Relaxed crystal structures

BaGa4C5 (Cmcm), relaxed in r2SCAN+rVV10:
{"group": "Cmcm", "cell": {"a": 4.812, "b": 33.148, "c": 3.925}, "sites": [["Ba", "4c", 0, 0.1022, 0.25], ["Ga", "4c", 0, 0.2424, 0.25], ["Ga", "4c", 0, 0.3524, 0.25], ["Ga", "4c", 0, 0.6972, 0.25], ["Ga", "4c", 0, 0.8122, 0.25], ["C", "4c", 0, 0.4135, 0.25], ["C", "8f", 0, 0.441, 0.5595], ["C", "8f", 0, 0.4811, 0.0764]]}

BaGa4C5 (Pm), relaxed in r2SCAN+rVV10:
{"group": "Pm", "cell": {"a": 4.298, "b": 4.862, "c": 60.291, "beta": 89.54}, "sites": [["Ba", "1a", 0, 0, 0], ["Ga", "1b", 0.4978, 0.5, 0.0207], ["Ga", "1b", -0.0051, 0.5, 0.0451], ["Ga", "1a", 0.4947, 0, 0.0438], ["Ga", "1a", -0.0079, 0, 0.0669], ["Ba", "1b", 0.4897, 0.5, 0.0882], ["Ga", "1a", -0.013, 0, 0.1102], ["Ga", "1b", -0.0155, 0.5, 0.1321], ["Ga", "1a", 0.4843, 0, 0.1332], ["Ga", "1b", 0.4818, 0.5, 0.1554], ["Ba", "1a", -0.0208, 0, 0.1771], ["Ga", "1b", 0.4766, 0.5, 0.1986], ["Ga", "1b", -0.0261, 0.5, 0.2219], ["Ga", "1a", 0.4741, 0, 0.2206], ["Ga", "1a", -0.0286, 0, 0.2439], ["Ba", "1b", 0.4688, 0.5, 0.2656], ["Ga", "1a", -0.0338, 0, 0.2871], ["Ga", "1b", -0.0364, 0.5, 0.3093], ["Ga", "1a", 0.4635, 0, 0.3104], ["Ga", "1b", 0.4609, 0.5, 0.3326], ["Ba", "1a", -0.0416, 0, 0.3541], ["Ga", "1b", 0.4558, 0.5, 0.3757], ["Ga", "1b", -0.0469, 0.5, 0.3991], ["Ga", "1a", 0.4533, 0, 0.3979], ["Ga", "1a", -0.0493, 0, 0.4212], ["Ba", "1b", 0.448, 0.5, 0.4428], ["Ga", "1a", -0.0548, 0, 0.4644], ["Ga", "1b", -0.0566, 0.5, 0.4865], ["Ga", "1a", 0.4426, 0, 0.4877], ["Ga", "1b", 0.4408, 0.5, 0.5097], ["Ba", "1a", -0.0621, 0, 0.5314], ["Ga", "1b", 0.4336, 0.5, 0.5529], ["Ga", "1b", -0.069, 0.5, 0.576], ["Ga", "1a", 0.4346, 0, 0.5751], ["Ga", "1a", -0.0676, 0, 0.5987], ["Ba", "1b", 0.4261, 0.5, 0.6192], ["Ga", "1a", -0.0641, 0, 0.6423], ["Ga", "1b", -0.101, 0.5, 0.6641], ["Ga", "1a", 0.4331, 0, 0.6676], ["Ga", "1b", 0.3918, 0.5, 0.6836], ["C", "1a", 0.36, 0, 0.7315], ["C", "1a", 0.6926, 0, 0.7314], ["C", "1b", 0.3603, 0.5, 0.731], ["C", "1b", 0.6936, 0.5, 0.7312], ["C", "2c", 0.1922, 0.2492, 0.7313], ["C", "2c", 0.8603, 0.2496, 0.7313], ["C", "1a", 0.0094, 0, 0.7866], ["C", "1a", 0.677, 0, 0.7866], ["C", "1b", 0.0094, 0.5, 0.7866], ["C", "1b", 0.677, 0.5, 0.7866], ["C", "2c", 0.177, 0.25, 0.7866], ["C", "2c", 0.5094, 0.25, 0.7866], ["C", "1a", 0.3473, 0, 0.842], ["C", "1a", 0.6798, 0, 0.842], ["C", "1b", 0.3473, 0.5, 0.842], ["C", "1b", 0.6798, 0.5, 0.842], ["C", "2c", 0.1798, 0.25, 0.842], ["C", "2c", 0.8473, 0.25, 0.842], ["C", "1a", 0.0048, 0, 0.8973], ["C", "1a", 0.6723, 0, 0.8973], ["C", "1b", 0.0048, 0.5, 0.8973], ["C", "1b", 0.6723, 0.5, 0.8973], ["C", "2c", 0.1723, 0.25, 0.8973], ["C", "2c", 0.5048, 0.25, 0.8973], ["C", "1a", 0.3392, 0, 0.9524], ["C", "1a", 0.6712, 0, 0.9524], ["C", "1b", 0.3391, 0.5, 0.9523], ["C", "1b", 0.6713, 0.5, 0.9523], ["C", "2c", 0.1715, 0.2505, 0.9522], ["C", "2c", 0.8389, 0.2505, 0.9522]]}

BaGa4C5 (P-42m), relaxed in r2SCAN+rVV10:
{"group": "P-42m", "cell": {"a": 6.361, "c": 4.383}, "sites": [["Ba", "1b", 0.5, 0.5, 0.5], ["Ga", "4n", 0.1804, 0.1804, 0.2455], ["C", "1a", 0, 0, 0], ["C", "4k", 0.3979, 0, 0.5]]}

BaGa4C5 (P-1), relaxed in r2SCAN+rVV10:
{"group": "P-1", "cell": {"a": 4.291, "b": 6.463, "c": 48.783, "alpha": 88.91, "beta": 90.56, "gamma": 70.61}, "sites": [["Ba", "2i", 0.9316, 0.1459, 0.0431], ["Ga", "2i", 0.2603, 0.4952, 0.0748], ["Ga", "2i", 0.6028, 0.7971, 0.0115], ["Ga", "2i", 0.6434, 0.7271, 0.0654], ["Ga", "2i", 0.22, 0.5645, 0.0208], ["Ba", "2i", 0.7943, 0.439, 0.1294], ["Ga", "2i", 0.1222, 0.7903, 0.1612], ["Ga", "2i", 0.4657, 0.0893, 0.0977], ["Ga", "2i", 0.5062, 0.0204, 0.1515], ["Ga", "2i", 0.0831, 0.8566, 0.1071], ["Ba", "2i", 0.6538, 0.7384, 0.2151], ["Ga", "2i", 0.9882, 0.0774, 0.2487], ["Ga", "2i", 0.3285, 0.382, 0.1845], ["Ga", "2i", 0.3698, 0.3119, 0.238], ["Ga", "2i", 0.9449, 0.1511, 0.1936], ["Ba", "2i", 0.513, 0.0404, 0.3055], ["Ga", "2i", 0.8147, 0.4458, 0.3299], ["Ga", "2i", 0.1904, 0.6763, 0.272], ["Ga", "2i", 0.2232, 0.6281, 0.3273], ["Ga", "2i", 0.8094, 0.4393, 0.2763], ["C", "2i", -0.0206, 0.0165, 0.397], ["C", "2i", 0.7791, 0.4165, 0.3973], ["C", "2i", 0.5793, 0.8165, 0.3971], ["C", "2i", 0.3792, 0.2166, 0.3971], ["C", "2i", 0.1792, 0.6165, 0.3974], ["C", "2i", 0.6466, 0.0166, 0.397], ["C", "2i", 0.4465, 0.4165, 0.3974], ["C", "2i", 0.2466, 0.8165, 0.3972], ["C", "2i", 0.0466, 0.2165, 0.3971], ["C", "2i", 0.8466, 0.6165, 0.3974], ["C", "2i", -0.0078, 0.0054, 0.4658], ["C", "2i", 0.7922, 0.4054, 0.4658], ["C", "2i", 0.5922, 0.8054, 0.4658], ["C", "2i", 0.3922, 0.2054, 0.4658], ["C", "2i", 0.1922, 0.6054, 0.4658], ["C", "2i", 0.3249, 0.0054, 0.4658], ["C", "2i", 0.1249, 0.4054, 0.4658], ["C", "2i", 0.9249, 0.8054, 0.4658], ["C", "2i", 0.7249, 0.2054, 0.4658], ["C", "2i", 0.5249, 0.6054, 0.4658]]}

BaGa4C5 (P21/m), relaxed in r2SCAN+rVV10:
{"group": "P2_1/m", "cell": {"a": 4.292, "b": 4.874, "c": 61.268, "beta": 89.79}, "sites": [["Ga", "2e", 0.2499, 0.75, 0.0007], ["Ga", "2e", 0.2489, 0.25, 0.0229], ["Ba", "2e", 0.7477, 0.75, 0.0429], ["Ga", "2e", 0.2466, 0.25, 0.0655], ["Ga", "2e", 0.7456, 0.25, 0.085], ["Ba", "2e", 0.2444, 0.75, 0.1076], ["Ga", "2e", 0.7436, 0.25, 0.1275], ["Ga", "2e", 0.2424, 0.25, 0.151], ["Ga", "2e", 0.742, 0.75, 0.1498], ["Ga", "2e", 0.2408, 0.75, 0.1727], ["Ba", "2e", 0.7399, 0.25, 0.1941], ["Ga", "2e", 0.2371, 0.75, 0.2153], ["Ga", "2e", 0.2393, 0.25, 0.2372], ["Ga", "2e", 0.7361, 0.75, 0.2381], ["Ga", "2e", 0.7386, 0.25, 0.2605], ["Ba", "2e", 0.2344, 0.75, 0.2806], ["Ga", "2e", 0.7421, 0.25, 0.3033], ["Ga", "2e", 0.241, 0.25, 0.3284], ["Ga", "2e", 0.7171, 0.75, 0.3247], ["Ga", "2e", 0.2127, 0.75, 0.344], ["C", "2e", 0.1835, 0.25, 0.3912], ["C", "2e", 0.5162, 0.25, 0.3911], ["C", "2e", 0.1838, 0.75, 0.3907], ["C", "2e", 0.5172, 0.75, 0.391], ["C", "4f", 0.0159, 0.0008, 0.3911], ["C", "4f", 0.6838, 0.0004, 0.3911], ["C", "2e", 0.505, 0.25, 0.4455], ["C", "2e", 0.8376, 0.25, 0.4455], ["C", "2e", 0.505, 0.75, 0.4455], ["C", "2e", 0.8376, 0.75, 0.4455], ["C", "4f", 0.005, 0, 0.4455], ["C", "4f", 0.3376, 0, 0.4455], ["C", "2e", 0.1663, 0.25, 0.5], ["C", "2e", 0.8337, 0.25, 0.5], ["C", "4f", 0.3337, 0, 0.5]]}

BaGa4C5 (P21/m), relaxed in r2SCAN+rVV10:
{"group": "P2_1/m", "cell": {"a": 4.296, "b": 4.866, "c": 60.427, "beta": 85.93}, "sites": [["Ga", "2e", 0.5421, 0.25, 0.0097], ["Ga", "2e", 0.4514, 0.75, 0.0324], ["Ga", "2e", 1.0049, 0.25, 0.0319], ["Ga", "2e", 0.9304, 0.75, 0.0549], ["Ba", "2e", 0.4271, 0.25, 0.0764], ["Ga", "2e", 0.9031, 0.75, 0.0979], ["Ga", "2e", 0.3795, 0.75, 0.1214], ["Ga", "2e", 0.8824, 0.25, 0.1201], ["Ga", "2e", 0.3589, 0.25, 0.1435], ["Ba", "2e", 0.8367, 0.75, 0.165], ["Ga", "2e", 0.3144, 0.25, 0.1867], ["Ga", "2e", 0.294, 0.75, 0.2089], ["Ga", "2e", 0.7912, 0.25, 0.21], ["Ga", "2e", 0.7713, 0.75, 0.2319], ["Ba", "2e", 0.2485, 0.25, 0.2539], ["Ga", "2e", 0.7274, 0.75, 0.2751], ["Ga", "2e", 0.2044, 0.75, 0.2983], ["Ga", "2e", 0.7055, 0.25, 0.2969], ["Ga", "2e", 0.1812, 0.25, 0.3213], ["Ba", "2e", 0.6607, 0.75, 0.3421], ["C", "2e", -0.052, 0.25, 0.3898], ["C", "2e", 0.2802, 0.25, 0.3898], ["C", "2e", -0.0519, 0.75, 0.3897], ["C", "2e", 0.2801, 0.75, 0.3897], ["C", "4f", 0.7803, 0.0005, 0.3898], ["C", "4f", 0.4476, 0.0005, 0.3898], ["C", "2e", 0.5617, 0.25, 0.4448], ["C", "2e", 0.8942, 0.25, 0.4448], ["C", "2e", 0.5617, 0.75, 0.4448], ["C", "2e", 0.8942, 0.75, 0.4448], ["C", "4f", 1.0617, 0, 0.4448], ["C", "4f", 0.3942, 0, 0.4448], ["C", "2e", 0.1663, 0.25, 0.5], ["C", "2e", 0.8337, 0.25, 0.5], ["C", "4f", 0.3337, 0, 0.5]]}

BaGa4C5 (P-1), relaxed in r2SCAN+rVV10:
{"group": "P-1", "cell": {"a": 4.286, "b": 6.468, "c": 25.006, "alpha": 89.06, "beta": 84.79, "gamma": 70.73}, "sites": [["Ba", "2i", 0.2525, 0.3127, 0.1799], ["Ba", "2i", 0.2976, 0.0454, 0.3645], ["Ga", "2i", -0.0275, 0.3859, 0.6933], ["Ga", "2i", 0.0148, 0.3497, 0.5873], ["Ga", "2i", 0.1046, 0.0433, 0.7543], ["Ga", "2i", 0.2085, 0.6105, 0.5168], ["Ga", "2i", 0.234, 0.0198, 0.5252], ["Ga", "2i", 0.3341, 0.6368, 0.7156], ["Ga", "2i", 0.4144, 0.5396, 0.6153], ["Ga", "2i", 0.5152, 0.737, 0.2271], ["C", "2i", -0.0481, 0.497, 0.9336], ["C", "2i", 0.0199, 0.6975, 0.9333], ["C", "2i", 0.1808, 0.902, 0.0667], ["C", "2i", 0.2487, 0.1019, 0.0665], ["C", "2i", 0.1516, 0.098, 0.9333], ["C", "2i", 0.2198, 0.297, 0.9333], ["C", "2i", 0.3803, 0.503, 0.0664], ["C", "2i", 0.4479, 0.703, 0.0667], ["C", "2i", 0.3514, 0.6975, 0.9333], ["C", "2i", 0.4191, 0.8981, 0.9335]]}
